Relaxed structures: Pm-3n V3Ge(100) on Fm-3m Al(111)

3 cells of V3Ge(100) on 10 of Al(111), with [010] along [1-21]; the film is strained by +3.0% and −0.9% in the plane and −0.6% along its normal. The learned potential PET-MAD placed the film on the substrate, for up to three pairs of terminations. DFT then relaxed up to 6 Å on each side of the interface, with the rest of the substrate held and the rest of the film rigid, and the same atoms of each slab alone.

The interface (60 Al, 15 Ge and 45 V atoms), relaxed in r2SCAN+rVV10:
120
Lattice="0 4.8717 0 -14.0635 0 0 0 0 38.4" pbc="T T F"
Al -12.659 0.803 7.246
Al -9.846 0.803 7.246
Al -7.033 0.803 7.246
Al -4.221 0.803 7.246
Al -1.408 0.803 7.246
Al -11.252 3.239 7.246
Al -8.44 3.239 7.246
Al -5.627 3.239 7.246
Al -2.814 3.239 7.246
Al -0.002 3.239 7.246
Al -14.062 1.62 9.564
Al -11.249 1.62 9.564
Al -8.437 1.62 9.564
Al -5.624 1.62 9.564
Al -2.811 1.62 9.564
Al -12.655 4.056 9.564
Al -9.843 4.056 9.564
Al -7.03 4.056 9.564
Al -4.217 4.056 9.564
Al -1.405 4.056 9.564
Al -11.251 0 11.861
Al -8.438 0 11.861
Al -5.625 0 11.861
Al -2.813 0 11.861
Al 0 0 11.861
Al -12.657 2.436 11.861
Al -9.844 2.436 11.861
Al -7.032 2.436 11.861
Al -4.219 2.436 11.861
Al -1.406 2.436 11.861
Al -12.657 0.812 14.157
Al -9.844 0.812 14.157
Al -7.032 0.812 14.157
Al -4.219 0.812 14.157
Al -1.406 0.812 14.157
Al -11.251 3.248 14.157
Al -8.438 3.248 14.157
Al -5.625 3.248 14.157
Al -2.813 3.248 14.157
Al 0 3.248 14.157
Al -2.899 1.512 16.261
Al -5.542 1.555 16.313
Al -7.134 4.232 16.419
Al -1.276 4.222 16.445
Al -13.816 1.739 16.543
Al -8.777 1.736 16.502
Al -12.467 4.205 16.603
Al -4.234 3.973 16.926
Al -9.796 4.188 17.369
Al -11.324 1.778 17.879
Al -6.844 2.429 18.263
Al -1.805 2.446 18.256
Al -13.561 1.98 19.387
Al -9.168 2.041 19.437
Al -4.327 2.022 19.351
Al -12 4.333 19.451
Al -0.592 4.449 19.591
Al -8.167 4.47 19.648
Al -5.606 4.472 19.576
Al -3.1 4.458 19.605
V -1.928 1.918 20.639
V -11.374 1.888 20.684
V -6.709 1.926 20.656
V -13.599 0.745 21.805
V -4.294 0.747 21.791
V -13.614 3.138 21.819
V -4.292 3.16 21.825
V -8.99 0.774 21.9
V -8.964 3.147 21.928
Ge -11.261 4.355 21.903
Ge -1.909 4.369 21.942
Ge -6.645 4.38 21.958
V -1.933 1.943 22.936
V -11.291 1.928 22.968
V -6.635 1.951 22.955
Ge -13.66 1.934 24.184
Ge -8.962 1.937 24.239
Ge -4.277 1.936 24.179
V -12.502 4.372 24.192
V -10.122 4.377 24.221
V -7.823 4.372 24.223
V -5.425 4.377 24.216
V -3.131 4.373 24.198
V -0.736 4.372 24.216
V -11.326 1.941 25.399
V -6.613 1.943 25.403
V -1.938 1.94 25.389
V -13.658 0.723 26.549
V -8.97 0.723 26.549
V -4.282 0.723 26.549
V -13.657 3.157 26.549
V -8.97 3.157 26.549
V -4.282 3.157 26.549
Ge -11.313 4.377 26.549
Ge -6.625 4.377 26.549
Ge -1.938 4.377 26.549
V -11.311 1.942 27.704
V -6.623 1.942 27.704
V -1.936 1.942 27.704
Ge -13.656 1.94 28.823
Ge -8.968 1.94 28.823
Ge -4.28 1.94 28.823
V -12.509 4.377 28.885
V -10.116 4.376 28.89
V -7.821 4.377 28.885
V -5.428 4.376 28.89
V -3.133 4.377 28.885
V -0.74 4.376 28.89
V -11.312 1.946 30.191
V -6.625 1.946 30.191
V -1.937 1.946 30.191
V -13.662 0.802 31.102
V -8.974 0.802 31.102
V -4.286 0.802 31.102
V -13.663 3.083 31.101
V -8.975 3.083 31.101
V -4.287 3.083 31.101
Ge -11.317 4.381 31.21
Ge -6.629 4.381 31.21
Ge -1.941 4.381 31.21

The strained slab of Pm-3n V3Ge(100) alone (15 Ge and 45 V atoms), relaxed in r2SCAN+rVV10:
60
Lattice="0 4.8717 0 -14.0635 0 0 0 0 24" pbc="T T F"
V -11.324 1.945 6.789
V -6.638 1.945 6.789
V -1.945 1.944 6.789
Ge -11.322 4.381 7.738
Ge -6.634 4.381 7.738
Ge -1.947 4.381 7.738
V -13.666 0.753 7.938
V -8.978 0.754 7.938
V -4.29 0.753 7.938
V -13.665 3.137 7.937
V -8.978 3.137 7.937
V -4.29 3.137 7.936
V -11.322 1.946 8.89
V -6.634 1.946 8.89
V -1.947 1.945 8.89
Ge -13.666 1.946 10.231
Ge -8.978 1.946 10.231
Ge -4.291 1.946 10.231
V -12.519 4.382 10.151
V -10.126 4.381 10.152
V -7.831 4.382 10.151
V -5.438 4.382 10.152
V -3.143 4.382 10.151
V -0.75 4.381 10.152
V -11.322 1.946 11.385
V -6.635 1.946 11.385
V -1.947 1.946 11.385
V -13.667 0.729 12.517
V -8.979 0.729 12.517
V -4.291 0.729 12.517
V -13.666 3.163 12.517
V -8.978 3.163 12.517
V -4.29 3.163 12.517
Ge -11.322 4.382 12.516
Ge -6.634 4.382 12.516
Ge -1.946 4.382 12.516
V -11.32 1.948 13.672
V -6.632 1.948 13.672
V -1.944 1.948 13.672
Ge -13.664 1.945 14.791
Ge -8.977 1.945 14.791
Ge -4.289 1.945 14.791
V -12.517 4.382 14.852
V -10.124 4.381 14.858
V -7.829 4.382 14.852
V -5.436 4.381 14.858
V -3.142 4.382 14.852
V -0.748 4.381 14.858
V -11.321 1.951 16.158
V -6.633 1.951 16.158
V -1.945 1.951 16.158
V -13.67 0.808 17.07
V -8.982 0.808 17.07
V -4.294 0.808 17.07
V -13.671 3.088 17.069
V -8.983 3.088 17.069
V -4.296 3.088 17.069
Ge -11.325 4.386 17.178
Ge -6.638 4.386 17.178
Ge -1.95 4.386 17.178

The interface (60 Al, 15 Ge and 45 V atoms), relaxed in r2SCAN+rVV10:
120
Lattice="0 4.8717 0 -14.0635 0 0 0 0 38.4" pbc="T T F"
Al -12.659 0.803 7.234
Al -9.846 0.803 7.234
Al -7.033 0.803 7.234
Al -4.221 0.803 7.234
Al -1.408 0.803 7.234
Al -11.252 3.239 7.234
Al -8.44 3.239 7.234
Al -5.627 3.239 7.234
Al -2.814 3.239 7.234
Al -0.002 3.239 7.234
Al -14.062 1.62 9.552
Al -11.249 1.62 9.552
Al -8.437 1.62 9.552
Al -5.624 1.62 9.552
Al -2.811 1.62 9.552
Al -12.655 4.056 9.552
Al -9.843 4.056 9.552
Al -7.03 4.056 9.552
Al -4.217 4.056 9.552
Al -1.405 4.056 9.552
Al -11.251 0 11.849
Al -8.438 0 11.849
Al -5.625 0 11.849
Al -2.813 0 11.849
Al 0 0 11.849
Al -12.657 2.436 11.849
Al -9.844 2.436 11.849
Al -7.032 2.436 11.849
Al -4.219 2.436 11.849
Al -1.406 2.436 11.849
Al -12.657 0.812 14.145
Al -9.844 0.812 14.145
Al -7.032 0.812 14.145
Al -4.219 0.812 14.145
Al -1.406 0.812 14.145
Al -11.251 3.248 14.145
Al -8.438 3.248 14.145
Al -5.625 3.248 14.145
Al -2.813 3.248 14.145
Al 0 3.248 14.145
Al -11.259 1.614 16.445
Al -8.431 1.615 16.447
Al -2.813 1.634 16.416
Al -14.04 1.653 16.431
Al -5.649 1.655 16.433
Al -4.216 4.095 16.434
Al -1.411 4.094 16.432
Al -12.651 4.073 16.468
Al -9.844 4.086 16.518
Al -7.039 4.074 16.471
Al -5.543 0.049 18.679
Al -0.086 0.046 18.677
Al -9.848 2.392 18.686
Al -4.198 2.459 18.697
Al -1.42 2.457 18.69
Al -2.815 0.009 18.782
Al -12.623 2.458 18.823
Al -7.071 2.459 18.827
Al -11.367 4.829 18.858
Al -8.325 4.828 18.863
V -13.372 1.106 20.946
V -6.346 1.095 20.949
V -4.018 1.09 20.93
V -1.637 1.101 20.929
V -11.021 1.43 20.95
V -8.696 1.429 20.95
Ge -5.175 3.538 20.996
Ge -0.479 3.549 20.996
Ge -9.859 3.845 21.02
V -2.827 3.58 21.944
V -12.203 3.68 21.935
V -7.515 3.676 21.933
Ge -12.205 1.228 23.244
Ge -7.514 1.226 23.245
Ge -2.827 1.166 23.228
V -5.163 2.4 23.249
V -0.492 2.403 23.247
V -9.859 2.477 23.217
V -5.175 4.828 23.218
V -0.48 4.831 23.219
V -9.86 0.048 23.278
V -2.828 3.611 24.33
V -12.201 3.66 24.343
V -7.517 3.658 24.343
V -4.037 1.196 25.545
V -1.619 1.196 25.546
V -13.415 1.201 25.55
V -10.996 1.217 25.552
V -8.724 1.216 25.551
V -6.305 1.2 25.552
Ge -5.17 3.635 25.565
Ge -0.484 3.635 25.565
Ge -9.859 3.651 25.572
V -12.202 3.64 26.735
V -7.515 3.64 26.735
V -2.827 3.64 26.735
Ge -12.206 1.204 27.837
Ge -7.518 1.204 27.837
Ge -2.83 1.204 27.837
V -9.862 2.415 27.896
V -5.174 2.415 27.896
V -0.486 2.415 27.896
V -9.862 4.865 27.896
V -5.174 4.865 27.896
V -0.486 4.865 27.896
V -12.204 3.642 29.163
V -7.516 3.642 29.163
V -2.829 3.642 29.163
V -13.316 1.203 30.158
V -11.091 1.205 30.158
V -8.628 1.203 30.158
V -6.404 1.205 30.158
V -3.94 1.203 30.158
V -1.716 1.205 30.158
Ge -9.862 3.641 30.331
Ge -5.174 3.641 30.331
Ge -0.486 3.641 30.331
V -12.207 3.644 31.281
V -7.519 3.644 31.281
V -2.832 3.644 31.281

The strained slab of Pm-3n V3Ge(100) alone (15 Ge and 45 V atoms), relaxed in r2SCAN+rVV10:
60
Lattice="0 4.8717 0 -14.0635 0 0 0 0 24" pbc="T T F"
Ge -9.86 3.632 6.751
Ge -5.172 3.632 6.751
Ge -0.484 3.632 6.751
V -13.25 1.196 6.887
V -11.157 1.196 6.887
V -8.562 1.196 6.887
V -6.469 1.196 6.887
V -3.874 1.196 6.887
V -1.782 1.196 6.886
V -12.204 3.632 7.78
V -7.516 3.632 7.78
V -2.828 3.632 7.78
V -9.859 2.433 9.1
V -5.172 2.433 9.1
V -0.484 2.433 9.1
V -9.859 4.831 9.1
V -5.172 4.831 9.1
V -0.484 4.831 9.1
Ge -12.203 1.196 9.191
Ge -7.516 1.196 9.191
Ge -2.828 1.196 9.191
V -12.204 3.632 10.262
V -7.516 3.632 10.262
V -2.828 3.632 10.262
V -13.403 1.196 11.458
V -11.004 1.196 11.459
V -8.716 1.196 11.458
V -6.316 1.196 11.459
V -4.028 1.196 11.458
V -1.629 1.196 11.459
Ge -9.859 3.632 11.454
Ge -5.171 3.632 11.454
Ge -0.483 3.632 11.454
V -12.202 3.631 12.641
V -7.514 3.631 12.641
V -2.827 3.631 12.641
Ge -12.205 1.195 13.743
Ge -7.518 1.195 13.743
Ge -2.83 1.195 13.743
V -9.862 2.406 13.801
V -5.174 2.406 13.801
V -0.486 2.406 13.801
V -9.861 4.857 13.801
V -5.174 4.857 13.801
V -0.486 4.857 13.801
V -12.204 3.633 15.068
V -7.516 3.633 15.068
V -2.828 3.633 15.068
V -13.316 1.194 16.064
V -11.091 1.196 16.063
V -8.628 1.194 16.064
V -6.403 1.196 16.063
V -3.94 1.194 16.064
V -1.716 1.196 16.063
Ge -9.862 3.633 16.236
Ge -5.174 3.633 16.236
Ge -0.486 3.633 16.236
V -12.207 3.635 17.186
V -7.519 3.635 17.186
V -2.832 3.635 17.186
